Relaxed crystal structures

Ca4SbAsO (I4mm), relaxed in r2SCAN+rVV10:
{"group": "I4mm", "cell": {"a": 4.578, "c": 16.037}, "sites": [["Ca", "2a", 0, 0, 0], ["Ca", "2a", 0, 0, 0.3451], ["Ca", "4b", 0, 0.5, 0.1585], ["Sb", "2a", 0, 0, 0.8029], ["As", "2a", 0, 0, 0.5286], ["O", "2a", 0, 0, 0.1472]]}
